Relaxed structures: R-3m CuAlO2(01-12) on I-42d ZnCN2(110)

2 cells of CuAlO2(01-12) on 1 of ZnCN2(110), with [2-1-10] along [001]; the film is strained by +4.5% and −3.9% in the plane and −0.5% along its normal. The learned potential PET-MAD placed the film on the substrate, for up to three pairs of terminations. DFT then relaxed up to 6 Å on each side of the interface, with the rest of the substrate held and the rest of the film rigid, and the same atoms of each slab alone.

The interface (16 Al, 12 C, 16 Cu, 24 N, 32 O and 12 Zn atoms), relaxed in r2SCAN+rVV10:
112
Lattice="5.4492 0 0 2.7246 6.1467 0 0 0 50.4" pbc="T T F"
N 3.701 1.429 7.489
C 4.797 1.826 7.716
N 5.956 2.255 7.924
N 4.515 5.273 8.24
Zn 6.051 4.112 8.305
Zn 2.042 1.153 8.364
C 3.395 4.938 8.594
N 2.289 4.678 9.03
N 2.243 1.418 10.419
C 3.361 1.137 10.814
Zn 7.494 4.971 11.014
N 4.482 0.795 11.167
N 5.877 3.847 11.262
Zn 6.114 1.841 11.506
C 4.77 4.223 11.623
N 3.667 4.548 12.026
N 0.929 1.615 13.494
C 2.043 1.948 13.879
Zn 3.406 4.331 14.011
N 3.158 2.333 14.213
N 7.245 5.407 14.368
Zn 4.768 1.258 14.57
C 6.13 5.022 14.702
N 5.016 4.688 15.087
N 5.016 1.459 16.567
C 0.681 1.125 16.952
Zn 4.768 4.889 17.085
N 1.796 0.74 17.286
N 3.158 3.813 17.442
Zn 3.406 1.816 17.643
C 2.043 4.198 17.776
N 6.378 4.532 18.161
N 3.679 1.605 19.639
C 4.792 1.932 20.029
Zn 6.103 4.314 20.139
N 5.903 2.317 20.373
N 4.513 5.404 20.531
Zn 2.077 1.252 20.747
C 3.384 5.038 20.827
N 2.258 4.726 21.185
N 2.454 1.483 22.721
C 3.599 1.21 23.06
Zn 7.472 4.993 23.164
N 4.738 0.851 23.349
N 5.899 3.961 23.72
Zn 0.898 1.939 23.884
C 4.698 4.181 23.859
N 3.527 4.285 24.169
O 1.897 2.36 25.679
O 4.692 2.361 25.855
Al 3.317 3.54 26.103
Cu 1.956 0.538 26.259
Cu 4.661 0.529 26.254
Al 6.024 3.492 26.304
O 4.698 4.808 26.615
O 7.383 4.776 26.553
O 3.296 3.229 28.039
O 6.045 3.22 28.122
Cu 3.309 1.382 28.505
Cu 6.034 1.369 28.542
Al 4.663 4.444 28.501
Al 7.405 4.447 28.501
O 3.308 5.672 28.95
O 6.037 5.677 28.948
O 1.949 4.061 30.363
O 4.668 4.06 30.359
Cu 1.945 2.208 30.829
Cu 4.669 2.208 30.829
Al 3.309 5.282 30.829
Al 6.033 5.282 30.829
O 1.947 0.347 31.329
O 4.672 0.347 31.329
O 3.308 4.784 32.676
O 6.032 4.784 32.676
Cu 3.307 2.922 33.175
Cu 6.031 2.922 33.175
Al 4.671 5.995 33.175
Al 7.396 5.995 33.175
O 0.585 1.061 33.675
O 3.309 1.061 33.675
O 4.67 5.498 35.022
O 7.394 5.498 35.022
Al 0.584 0.563 35.522
Al 3.309 0.563 35.522
Cu 1.945 3.636 35.522
Cu 4.669 3.636 35.522
O 1.947 1.775 36.022
O 4.672 1.775 36.022
O 0.583 0.065 37.369
O 3.308 0.065 37.369
Al 1.946 1.277 37.868
Al 4.671 1.277 37.868
Cu 3.307 4.35 37.868
Cu 6.032 4.35 37.868
O 3.309 2.491 38.336
O 6.034 2.491 38.336
O 1.945 0.894 39.766
O 4.67 0.894 39.766
Al 3.308 2.113 40.203
Al 6.032 2.113 40.203
Cu 4.67 5.2 40.18
Cu 7.394 5.2 40.18
O 1.946 3.344 40.584
O 4.67 3.344 40.584
O 3.305 1.833 42.183
O 6.03 1.833 42.183
Al 1.945 3.17 42.432
Al 4.67 3.17 42.432
Cu 3.308 6.078 42.533
Cu 6.032 6.078 42.533
O 3.308 4.232 42.932
O 6.032 4.232 42.932

The strained slab of R-3m CuAlO2(01-12) alone (16 Al, 16 Cu and 32 O atoms), relaxed in r2SCAN+rVV10:
64
Lattice="5.4492 0 0 2.7246 6.1467 0 0 0 30.24" pbc="T T F"
O 1.933 2.356 6.543
O 4.658 2.355 6.543
Cu 1.933 0.515 6.962
Cu 4.658 0.515 6.962
Al 3.295 3.41 7.046
Al 6.02 3.41 7.046
O 4.658 4.754 7.294
O 7.382 4.754 7.294
O 3.295 3.234 8.885
O 6.02 3.234 8.885
Cu 3.295 1.379 9.299
Cu 6.02 1.379 9.298
Al 4.657 4.466 9.265
Al 7.382 4.466 9.265
O 3.295 5.682 9.705
O 6.02 5.682 9.705
O 1.933 4.082 11.131
O 4.657 4.082 11.131
Cu 1.932 2.226 11.599
Cu 4.656 2.226 11.599
Al 3.296 5.299 11.599
Al 6.02 5.299 11.599
O 1.934 0.364 12.099
O 4.659 0.364 12.099
O 3.295 4.802 13.447
O 6.019 4.802 13.447
Cu 3.294 2.94 13.946
Cu 6.019 2.94 13.946
Al 4.658 6.013 13.946
Al 7.383 6.013 13.946
O 0.572 1.078 14.446
O 3.296 1.078 14.446
O 4.657 5.516 15.793
O 7.381 5.516 15.793
Al 0.571 0.58 16.292
Al 3.296 0.58 16.292
Cu 1.932 3.654 16.292
Cu 4.656 3.654 16.292
O 1.934 1.792 16.792
O 4.659 1.792 16.792
O 0.57 0.083 18.139
O 3.295 0.083 18.139
Al 1.933 1.294 18.638
Al 4.658 1.294 18.638
Cu 3.294 4.368 18.639
Cu 6.019 4.368 18.639
O 3.296 2.509 19.107
O 6.021 2.509 19.107
O 1.932 0.912 20.537
O 4.657 0.912 20.537
Al 3.295 2.131 20.973
Al 6.019 2.131 20.973
Cu 4.657 5.218 20.951
Cu 7.381 5.218 20.951
O 1.933 3.362 21.355
O 4.657 3.362 21.355
O 3.292 1.85 22.953
O 6.017 1.85 22.953
Al 1.932 3.188 23.203
Al 4.657 3.188 23.203
Cu 3.295 6.096 23.304
Cu 6.019 6.096 23.304
O 3.295 4.25 23.702
O 6.019 4.25 23.702
